Relaxed surfaces of Sc5Sb2Te (Pnma)

Miller indices refer to the conventional cell with roughly a = 11.2 Å, b = 8.7 Å, c = 7.6 Å. A slab's termination, or an adsorbate's site, needn't be the most stable one. Unless it was free, the lattice is the bulk crystal's, which may come from another functional.

A (211) slab (24 Sb, 60 Sc and 12 Te atoms), relaxed in r2SCAN+rVV10:
96
Lattice="11.5389 0 0 -1.5425 15.9204 0 0 0 26.9782" pbc="T T F"
Te 9.427 5.436 7.656
Sb 5.366 3.04 7.829
Sc 8.193 2.87 7.856
Te 8.848 13.664 8.109
Sb 4.144 10.66 8.255
Sc 5.992 13.073 8.275
Sc 3.553 5.259 8.352
Sc 0.469 4.3 8.518
Sc 1.449 9.932 8.454
Sc 2.781 13.269 8.52
Sb 1.187 15.631 8.61
Sc 6.842 5.693 9.018
Sc 5.698 0.239 9.099
Sb 1.444 7.11 9.081
Sc 0.013 0.504 9.351
Sc -0.224 13.115 9.571
Sc 3.011 2.511 9.697
Sc 10.075 7.365 9.717
Sc 8.513 11.174 9.695
Sb 8.532 0.887 9.818
Sc 4.206 8.025 9.955
Sb 7.274 8.448 10.229
Sc 9.399 4.127 10.479
Te -0.474 10.319 10.491
Sc 6.532 3.029 10.602
Sc 5.726 11.016 10.666
Sb 4.568 13.706 10.8
Sc 7.648 14.036 10.882
Te 0.39 2.819 10.99
Sc 2.245 11.527 11.007
Sb 4.601 5.266 11.094
Sc 1.601 5.352 11.524
Sc 1.788 14.612 11.509
Te 4.542 1.268 11.848
Sc 1.178 8.477 11.936
Sb -1.158 14.83 11.887
Sc 7.42 6.036 12.122
Sc 10.01 1.101 12.347
Te 3.861 9.564 12.334
Sb 10.371 6.335 12.413
Sc 9.242 9.073 12.435
Sc 7.109 0.063 12.468
Sb 7.797 11.665 12.665
Sc -0.733 12.068 12.8
Sc 1.888 1.503 13.017
Sb 8.016 3.149 13.133
Sc 4.986 12.419 13.416
Sc 3.611 6.886 13.467
Sc 6.385 9.034 13.511
Sc 5.01 3.501 13.562
Sb 1.981 12.771 13.845
Sc 8.109 14.417 13.962
Sc 10.729 3.852 14.178
Sb 2.199 4.256 14.313
Sc 0.755 6.847 14.543
Sc 2.888 15.857 14.51
Te 6.136 6.357 14.645
Sb -0.375 9.585 14.565
Sc -0.013 14.82 14.631
Sc 2.577 9.884 14.856
Sc 8.818 7.443 15.042
Sb 11.155 1.09 15.092
Te 5.455 14.652 15.13
Sc 8.208 1.308 15.47
Sc 8.395 10.568 15.454
Sb 5.395 10.655 15.884
Sc 7.752 4.394 15.972
Te 9.606 13.101 15.988
Sc 2.348 1.884 16.096
Sb 5.428 2.214 16.178
Sc 4.27 4.904 16.312
Sc 3.464 12.892 16.376
Te 10.47 5.601 16.488
Sc 0.597 11.793 16.499
Sb 2.722 7.472 16.749
Sc 5.791 7.895 17.023
Sb 1.464 15.034 17.16
Sc 1.483 4.746 17.284
Sc -0.078 8.555 17.261
Sc 6.985 13.409 17.281
Sc 10.22 2.805 17.407
Sc 9.983 15.417 17.627
Sb 8.553 8.81 17.897
Sc 4.298 15.682 17.879
Sc 3.154 10.227 17.96
Sb 8.81 0.289 18.368
Sc 7.215 2.651 18.458
Sc 8.547 5.988 18.524
Sc 9.527 11.62 18.46
Sc 6.444 10.662 18.626
Sc 4.005 2.848 18.703
Sb 5.853 5.26 18.723
Te 1.149 2.257 18.87
Sb 4.63 12.881 19.15
Sc 1.804 13.051 19.122
Te 0.569 10.484 19.323

A (221) slab (32 Sb, 80 Sc and 16 Te atoms), relaxed in r2SCAN+rVV10 with the first 50 atoms held:
128
Lattice="14.0771 0 0 5.3614 16.6561 0 0 0 27.176" pbc="T T F"
Sb 7.928 16.472 11.295
Sb 5.157 8.097 11.4
Sc 4.584 11.184 11.456
Te 9.17 7.775 11.578
Sc 14.437 11.308 11.644
Sc 11.888 3.016 11.774
Sc 14.835 5.902 11.842
Sc 10.968 10.057 11.863
Sc 19.138 16.534 11.987
Sc 16.384 8.538 12.073
Sc 1.249 2.514 12.217
Sc 10.477 15.016 12.196
Sc 4.196 5.401 12.286
Sc 7.009 13.765 12.415
Te 6.914 0.641 12.481
Sc 16.862 13.888 12.603
Sb 10.927 0.32 12.659
Sb 13.518 8.601 12.764
Sc 11.366 6.568 12.924
Sc 13.916 15.016 12.865
Sc 7.142 6.345 12.956
Sb 12.286 12.536 13.272
Sb 9.515 4.161 13.377
Te 16.633 11.101 13.44
Sc 6.665 3.365 13.492
Te 13.528 4.24 13.736
Sc 9.419 11.977 13.684
Sb 6.569 11.181 13.799
Sb 3.798 2.806 13.904
Sc 8.942 8.996 14.22
Sc 2.168 0.325 14.311
Sc 4.718 8.774 14.252
Sb 2.567 6.741 14.412
Sb 5.157 15.022 14.517
Sc 13.3 1.454 14.573
Te 9.17 14.701 14.695
Sc 9.076 1.577 14.761
Sc 11.888 9.941 14.89
Sc 5.607 0.326 14.98
Sc 14.835 12.828 14.959
Sc 13.777 6.804 15.103
Sc 16.384 15.463 15.189
Sc 5.116 5.285 15.312
Sc 15.326 9.439 15.334
Sc 4.196 12.326 15.402
Sc 1.647 4.034 15.532
Te 6.914 7.566 15.598
Sc 11.5 4.157 15.72
Sb 10.927 7.245 15.776
Sb 13.518 15.526 15.881
Te 4.661 6.874 7.355
Sc 14.756 14.583 7.532
Sb 9.022 5.343 7.644
Sb 11.884 13.876 7.588
Sb 5.175 1.295 8.223
Sb 7.796 9.64 8.201
Sc 9.902 11.662 8.216
Te 9.375 0.758 8.273
Sc 7.612 2.987 8.424
Sc 4.641 4.184 8.43
Sc 13.973 11.717 8.418
Sc 10.903 3.198 8.741
Sc 4.995 9.498 8.801
Sc 17.022 12.705 8.822
Sc 6.175 15.65 8.846
Sc 10.097 7.705 8.872
Te 11.914 9.823 8.852
Sc 2.398 1.599 8.96
Sc 14.322 4.388 9.004
Sc 6.668 12.291 9.107
Sc 9.462 15.111 9.095
Sc 6.906 6.787 9.233
Sb 16.157 9.93 9.416
Sb 13.498 1.63 9.455
Sc 2.794 6.919 9.55
Sc 12.493 16.13 9.732
Sc 13.859 8.09 9.932
Sc 16.753 16.142 9.867
Sb 12.13 5.677 10.141
Sb 14.808 13.9 10.34
Te 2.621 4.126 10.368
Sc 11.97 13.067 10.41
Sc 9.321 4.99 10.618
Te 4.78 13.977 10.604
Sb 6.501 4.279 10.745
Sb 9.141 12.556 10.815
Sc 9.008 1.991 11.078
Sc 4.701 1.839 11.156
Sc 7.503 10.071 11.228
Sc 8.581 5.271 15.948
Sc 11.384 13.503 16.02
Sc 7.076 13.351 16.098
Sb 6.943 2.786 16.361
Sb 9.583 11.062 16.431
Te 11.304 1.365 16.572
Sc 6.763 10.352 16.558
Sb 1.276 1.442 16.836
Sc 4.114 2.275 16.766
Te 13.463 11.216 16.808
Sb 3.954 9.665 17.035
Sc 16.302 7.252 17.244
Sc 18.769 15.856 17.309
Sc 8.953 15.868 17.444
Sc 13.29 8.422 17.626
Sb 16.664 13.712 17.721
Sb 14.005 5.412 17.76
Sc 9.178 8.554 17.943
Sc 6.622 0.23 18.081
Sc 9.417 3.051 18.069
Sc 15.839 10.953 18.172
Sc 13.686 13.743 18.216
Te 4.17 5.519 18.324
Sc 5.987 7.636 18.304
Sc 15.271 16.348 18.33
Sc 13.139 2.637 18.354
Sc 11.089 5.844 18.375
Sc 5.181 12.144 18.435
Sc 11.443 11.158 18.746
Sc 2.111 3.624 18.758
Sc 8.473 12.355 18.752
Te 6.709 14.584 18.903
Sc 6.182 3.68 18.96
Sb 8.288 5.701 18.975
Sb 10.909 14.047 18.953
Sb 7.062 9.999 19.532
Sc 1.328 0.759 19.644
Sb 4.201 1.465 19.588
Te 11.424 8.468 19.821

A (321) slab (32 Sb, 80 Sc and 16 Te atoms), relaxed in r2SCAN+rVV10:
128
Lattice="15.995 0 0 -2.493 17.3192 0 0 0 26.3445" pbc="T T F"
Te 5.332 0.18 7.306
Te 11.556 9.716 7.807
Sc 6.068 2.804 8.037
Sc 1.809 15.167 8.589
Sc 7.285 13.904 8.749
Sc 8.344 5.374 8.85
Sb 1.24 1.835 8.884
Sc 11.392 0.914 9.014
Sc 12.509 7.3 9.032
Sb 0.066 10.461 8.967
Sb 12.918 13.58 9.043
Sb 8.824 2.512 9.061
Sb 14.231 4.953 9.093
Sb 7.546 11.124 9.12
Sc 2.454 12.092 9.096
Sc 10.393 12.149 9.094
Sc 11.526 3.916 9.242
Sb 5.602 5.575 9.235
Sc -2.011 16.271 9.337
Sc 4.939 17.137 9.323
Sc 3.276 3.838 9.367
Sc 6.073 8.607 9.378
Sb 4.462 14.206 9.401
Sc -0.464 7.676 9.55
Sc 9.424 8.843 9.56
Sc 10.563 15.382 9.553
Sc 4.262 0.98 9.943
Sc 14.364 1.852 9.889
Sc 13.249 10.631 10.044
Te 1.938 6.332 10.051
Sc -0.275 13.203 10.237
Te 7.81 16.084 10.433
Te 10.384 6.253 10.494
Sc 2.546 9.143 10.523
Sc 5.068 11.7 10.91
Te 0.319 16 10.914
Sc 6.42 3.145 11.015
Sc 0.366 4.053 11.047
Sc 7.678 6.976 11.468
Sc 8.79 13.467 11.483
Sb 13.662 8.155 11.65
Sc 1.249 1.111 11.731
Sb 11.952 2.33 11.673
Sb 10.663 10.923 11.744
Sb 12.344 16.692 11.689
Sc 9.246 1.126 11.789
Sc 12.978 5.125 11.834
Sc 2.722 14.789 11.826
Sc 4.097 6.026 11.917
Sc 7.837 10.001 11.872
Sc -0.072 10.075 11.915
Sc 11.891 13.738 11.95
Sb 6.423 0.28 12
Sb 2.301 11.834 12.032
Sb 3.441 3.064 12.121
Sc 9.425 4.168 12.145
Sb 5.123 8.825 12.053
Sc 5.841 15.006 12.175
Sc 0.665 7.131 12.603
Sc 10.793 8.033 12.626
Sc 9.551 16.719 12.649
Te -1.665 12.43 12.684
Sc 14.635 2.086 13.11
Te 6.734 12.388 13.128
Te 6.768 4.931 13.217
Sc -1.133 15.233 13.235
Sc 3.951 0.6 13.695
Te 15.166 4.889 13.66
Sc 2.709 9.286 13.719
Sc 12.837 10.189 13.741
Sc 7.661 2.313 14.17
Sc 4.077 13.151 14.199
Sb 10.061 14.255 14.223
Sb 11.201 5.486 14.313
Sb 8.378 8.494 14.291
Sb 7.079 17.039 14.344
Sc 1.611 3.582 14.395
Sc 13.574 7.245 14.429
Sc 9.405 11.293 14.427
Sc 10.78 2.53 14.519
Sc 5.665 7.318 14.472
Sc 0.524 12.194 14.511
Sb 2.839 6.396 14.601
Sc 4.256 16.193 14.556
Sc 12.253 16.208 14.613
Sb 1.158 0.628 14.655
Sb -0.16 9.164 14.695
Sb 1.55 14.99 14.672
Sc 4.712 3.852 14.861
Sc 5.824 10.343 14.877
Sc 13.136 13.266 15.297
Sc 7.082 14.174 15.33
Te 13.183 1.319 15.431
Sc 8.434 5.619 15.434
Sc 10.956 8.177 15.821
Te 5.691 1.235 15.912
Te 3.117 11.067 15.85
Sc 13.777 4.116 16.108
Sc 0.253 6.688 16.3
Te 11.564 10.987 16.293
Sc 9.24 16.339 16.401
Sc -0.862 15.467 16.456
Sc 2.939 1.937 16.792
Sc 4.078 8.476 16.784
Sc 13.966 9.643 16.794
Sb 9.039 3.113 16.944
Sc 8.563 0.182 17.022
Sc 15.513 1.049 17.007
Sc 7.429 8.712 16.966
Sc 10.226 13.481 16.978
Sb 7.9 11.744 17.109
Sc 1.976 13.403 17.102
Sc 11.047 5.228 17.249
Sb 5.956 6.195 17.224
Sb 0.584 3.739 17.302
Sc 3.109 5.171 17.251
Sc 0.993 10.019 17.312
Sb -0.729 12.366 17.251
Sb 4.678 14.807 17.284
Sc 2.11 16.405 17.331
Sb 13.436 6.858 17.378
Sc 5.158 11.945 17.495
Sb 12.262 15.485 17.46
Sc 6.217 3.415 17.596
Sc 11.693 2.152 17.756
Sc 7.434 14.515 18.307
Te 1.946 7.603 18.538
Te 8.17 17.139 19.039
